Relaxed structures: BiCo2F9

In BiCo2F9, one F atom in 27 (next to 1 Co) was replaced by O or Cl. All runs used one cell of 36 atoms, in which the atoms and the lattice relaxed.

BiCo2F9 (P321), spin-polarized, not the ground state, relaxed in r2SCAN (doubtful: the cell's symmetry or starting geometry may have kept it from a lower structure):
{"group": "P321", "cell": {"a": 5.067, "c": 7.292}, "sites": [["Bi", "1a", 0, 0, 0], ["Co", "2d", "1/3", "2/3", 0.3539], ["F", "3f", 0, 0.6225, 0.5], ["F", "6g", 0.035, 0.3632, 0.1941]]}

BiCo2F9 (P321), spin-polarized, not the ground state, relaxed in PBEsol:
{"group": "P321", "cell": {"a": 5.233, "c": 7.222}, "sites": [["Bi", "1a", 0, 0, 0], ["Co", "2d", "1/3", "2/3", 0.356], ["F", "3f", 0, 0.599, 0.5], ["F", "6g", 0.0587, 0.3601, 0.1945]]}

BiCo2F9 (P321), spin-polarized, not the ground state, relaxed in r2SCAN+rVV10 (doubtful: the cell's symmetry or starting geometry may have kept it from a lower structure):
{"group": "P321", "cell": {"a": 4.964, "c": 7.286}, "sites": [["Bi", "1a", 0, 0, 0], ["Co", "2d", "1/3", "2/3", 0.6465], ["F", "3f", 0, 0.3641, 0.5], ["F", "6g", 0.0229, 0.6575, 0.8067]]}

O substituting for F (next to 1 Co) in BiCo2F9 (P321), 1 in 27, spin-polarized, not the ground state, relaxed in r2SCAN (doubtful: the cells may differ in a second way, such as a distortion that only some of them made, so their differences needn't come from the stated change):
36
Lattice="4.9347 -0.1869 7.2931 -2.6484 4.477 7.3095 -2.4013 -4.4167 7.3623" pbc="T T T"
F -1.048 1.467 5.805
F 1.637 0.041 5.922
F -0.668 -1.753 6.005
Bi -0.094 -0.058 7.316
Bi -2.384 -4.356 7.353
F 1.639 -0.276 8.675
F -0.993 -1.49 8.81
F -0.767 1.598 8.81
Co 2.456 -1.568 9.914
Co -2.57 -1.52 9.883
Co -0.108 2.934 9.896
F 3.081 -0.151 10.932
F -1.949 -0.075 10.867
F -1.733 2.794 10.929
F 0.887 -1.676 11.028
F 0.862 1.578 11.011
F -1.529 -2.834 11.096
Co -2.614 1.429 11.988
Co 2.382 1.365 12.035
Co -0.016 -3.021 12.088
F -1.093 1.372 13.016
F 1.518 -3.117 13.13
F 1.622 0.021 13.202
F -3.364 0.095 13.211
F 1.673 2.696 13.311
F -0.69 -1.714 13.387
Bi -0.091 -0.017 14.647
F 1.667 -0.328 15.907
F -3.288 -0.216 15.972
F 1.336 2.913 16.009
F -0.935 -1.458 16.12
F -0.916 1.593 16.163
O 1.747 -2.912 16.314
F 0.868 -1.69 18.341
F -1.947 -0.062 18.293
F 0.778 1.511 18.292

O substituting for F (next to 1 Co) in BiCo2F9 (P321), 1 in 27, spin-polarized, not the ground state, relaxed in PBEsol:
36
Lattice="5.1834 -0.0451 7.208 -2.6484 4.5035 7.2216 -2.5777 -4.4702 7.2267" pbc="T T T"
F -0.665 -1.692 5.817
F 1.711 0.222 5.803
F -1.067 1.367 5.833
Bi -2.556 -4.423 7.211
Bi -0.002 -0.042 7.214
F -1.117 -1.371 8.648
F 1.75 -0.195 8.611
F -0.625 1.581 8.612
Co -2.664 -1.552 9.755
Co 2.593 -1.487 9.768
Co -0.026 2.976 9.785
F 1.018 -1.757 10.815
F -2.105 -0.099 10.77
F 3.149 -0.009 10.829
F -1.616 2.653 10.781
F -1.603 -2.734 10.855
F 1.019 1.793 10.874
Co -2.666 1.461 11.823
Co -0.018 -2.964 11.863
Co 2.595 1.475 11.886
F 1.508 -3.097 13.025
F -3.527 0.183 12.985
F 1.72 0.231 13.045
F -1.138 1.318 12.967
F -0.667 -1.613 13.056
F 1.943 2.867 13.121
Bi -0.037 0.026 14.443
F -3.459 -0.27 15.773
F 1.68 -0.274 15.849
F -0.744 1.68 15.789
F 1.487 3.139 15.828
F -1.055 -1.355 15.873
O 1.943 -2.819 16.061
F -2.129 0.039 18.035
F 0.964 1.747 18.001
F 0.992 -1.702 18.123

O substituting for F (next to 1 Co) in BiCo2F9 (P321), 1 in 27, spin-polarized, not the ground state, relaxed in r2SCAN+rVV10 (doubtful: the cells may differ in a second way, such as a distortion that only some of them made, so their differences needn't come from the stated change):
36
Lattice="4.827 -0.1868 7.2782 -2.6022 4.387 7.3001 -2.3531 -4.3234 7.3525" pbc="T T T"
F -1.005 1.493 5.812
F 1.649 -0.009 5.919
F -0.713 -1.721 5.989
Bi -2.343 -4.248 7.345
Bi -0.093 -0.045 7.307
F 1.65 -0.206 8.672
F -0.959 -1.514 8.777
F -0.841 1.572 8.79
Co -2.526 -1.49 9.867
Co 2.406 -1.536 9.896
Co -0.117 2.87 9.88
F 3.078 -0.163 10.94
F -1.852 -0.083 10.865
F -1.738 2.791 10.918
F 0.831 -1.59 11
F 0.804 1.479 10.979
F -1.535 -2.835 11.057
Co 2.32 1.329 12.019
Co -2.569 1.397 11.975
Co -0.023 -2.96 12.063
F -1.047 1.408 13.004
F 1.508 -2.982 13.11
F 1.618 -0.03 13.203
F -3.256 0.054 13.218
F -0.751 -1.682 13.348
F 1.564 2.636 13.277
Bi -0.109 -0.007 14.625
F 1.65 -0.27 15.904
F -3.196 -0.154 15.961
F 1.32 2.792 15.972
F -0.914 -1.493 16.076
F -0.977 1.58 16.117
O 1.635 -2.851 16.277
F 0.717 1.418 18.25
F 0.807 -1.611 18.314
F -1.851 -0.063 18.274

Cl substituting for F (next to 1 Co) in BiCo2F9 (P321), 1 in 27, spin-polarized, not the ground state, relaxed in r2SCAN (doubtful: the cells may differ in a second way, such as a distortion that only some of them made, so their differences needn't come from the stated change):
36
Lattice="5.2872 0.3874 7.3992 -2.3691 4.4124 7.4496 -2.7499 -4.293 7.2292" pbc="T T T"
F -0.682 -1.44 5.862
F 1.865 0.406 6.047
F -1.082 1.491 6.047
Bi -2.206 3.973 7.26
Bi 0.093 0.125 7.415
F -0.59 1.887 8.659
F -1.058 -1.116 8.861
F 1.77 0.16 8.941
Co 2.608 -1.194 9.928
Co -2.625 -1.234 10.009
Co 0.125 3.162 9.995
F 1.004 -1.383 10.992
F 3.325 0.413 11.023
F 1.104 1.957 10.985
F -1.72 -2.415 11.095
F -1.845 0.265 11.109
F -1.464 2.939 11.076
Co 0.038 -2.673 12.064
Co 2.766 1.752 12.122
Co -2.362 1.664 12.193
F 1.688 -2.999 13.015
F -0.46 -1.323 13.237
F 1.905 2.982 13.228
F 1.972 0.402 13.285
F -0.804 1.61 13.339
F -3.14 0.335 13.385
Bi 0.258 0.279 14.752
Cl 1.627 -2.25 15.809
F -1.152 -0.924 15.988
F -0.503 1.969 16.111
F 1.739 3.345 16.166
F -3.5 0.169 16.252
F 1.929 0.528 16.406
F -1.944 0.362 18.346
F 1.011 -1.108 18.442
F 1.221 2.181 18.529

Cl substituting for F (next to 1 Co) in BiCo2F9 (P321), 1 in 27, spin-polarized, not the ground state, relaxed in PBEsol:
36
Lattice="5.2501 0.1782 7.2775 -2.5783 4.6009 7.3538 -2.6982 -4.4544 7.2169" pbc="T T T"
F -0.571 -1.556 5.912
F 1.736 0.41 5.908
F -1.115 1.426 5.863
Bi -0.007 0.12 7.303
F -0.65 1.844 8.64
F -1.187 -1.158 8.734
F 1.716 -0.138 8.703
Co 2.622 -1.386 9.844
Co -2.683 -1.252 9.935
Co -0.036 3.192 9.892
F 1.025 -1.688 10.834
F 1.09 1.978 10.849
F -1.655 -2.513 10.922
F 3.149 0.173 10.875
F -1.535 2.826 10.997
F -2.035 0.154 11.065
Co -0.049 -2.861 11.9
Co 2.625 1.658 11.935
Co -2.56 1.657 12.083
F 1.574 -3.196 12.867
F -0.498 -1.462 13.116
F 1.808 0.374 13.114
F 1.885 2.965 13.147
F -3.427 0.387 13.246
F -1.007 1.488 13.227
Bi 2.701 4.546 14.492
Bi 0.12 0.161 14.606
Cl 1.473 -2.445 15.676
F -1.283 -1.012 15.89
F -0.555 1.827 15.997
F 1.557 3.372 16.043
F -3.722 0.01 16.089
F 1.775 0.327 16.189
F -2.216 0.217 18.19
F 0.985 -1.447 18.256
F 1.106 2.114 18.328

Cl substituting for F (next to 1 Co) in BiCo2F9 (P321), 1 in 27, spin-polarized, not the ground state, relaxed in r2SCAN+rVV10 (doubtful: the cells may differ in a second way, such as a distortion that only some of them made, so their differences needn't come from the stated change):
36
Lattice="5.1743 0.4064 7.3753 -2.3579 4.338 7.4688 -2.7211 -4.1455 7.2084" pbc="T T T"
F -0.743 -1.399 5.86
F -1.066 1.535 6.044
F 1.868 0.341 6.054
Bi -2.147 3.864 7.279
Bi 0.079 0.129 7.411
F -0.679 1.907 8.644
F -1.033 -1.098 8.879
F 1.712 0.296 8.946
Co 2.509 -1.111 9.899
Co -2.614 -1.161 10
Co 0.08 3.142 9.999
F 0.919 -1.238 10.984
F 3.28 0.442 11.008
F 0.988 1.897 11.012
F -1.538 2.999 11.047
F -1.756 -2.359 11.113
F -1.79 0.318 11.076
Co 0.01 -2.556 12.056
Co 2.664 1.753 12.108
Co -2.361 1.687 12.174
F 1.677 -2.827 12.984
F 1.78 2.937 13.244
F -0.532 -1.237 13.254
F 1.929 0.372 13.275
F -0.794 1.716 13.286
F -3.035 0.315 13.374
Bi 0.207 0.362 14.727
Cl 1.535 -2.125 15.77
F -1.164 -0.867 15.985
F -0.66 2.063 16.069
F 1.632 3.31 16.142
F -3.44 0.334 16.22
F 1.884 0.639 16.348
F -1.9 0.442 18.33
F 0.894 -0.947 18.391
F 1.107 2.144 18.499

Cl substituting for F (next to 1 Co) in BiCo2F9 (P321), 1 in 27, spin-polarized, not the ground state, relaxed in HSE06:
36
Lattice="5.5707 0.3063 7.3291 -2.516 4.6889 7.3303 -2.8415 -4.6421 7.186" pbc="T T T"
F -0.446 -1.582 5.777
F 1.775 0.668 5.934
F -1.221 1.221 6.013
Bi 0.122 0.086 7.334
F -0.284 1.857 8.582
F -1.285 -0.994 8.697
F 1.867 -0.179 8.841
F -0.94 4.393 8.931
Co 2.836 -1.404 9.825
Co -2.739 -1.352 9.938
Co 0.172 3.271 9.87
F -1.631 -2.505 10.84
F 1.219 -1.824 10.82
F 1.379 2.227 10.789
F 3.361 0.33 10.939
F -1.319 2.758 10.996
F -2.103 0.163 11.087
Co 0.046 -2.946 11.898
Co 2.95 1.75 11.995
Co -2.488 1.667 12.077
F 1.603 -3.461 12.91
F -0.283 -1.507 12.998
F 1.861 0.577 13.075
F 2.287 3.113 13.079
F -3.575 0.548 13.221
F -1.009 1.33 13.307
Bi 3.099 4.712 14.497
Bi 0.274 0.139 14.602
Cl 1.82 -2.494 15.657
F -1.268 -0.875 15.814
F -0.193 1.917 15.886
F 1.819 3.63 15.993
F 1.866 0.238 16.391
F -2.243 0.245 18.169
F 1.423 2.358 18.29
F 1.305 -1.552 18.384
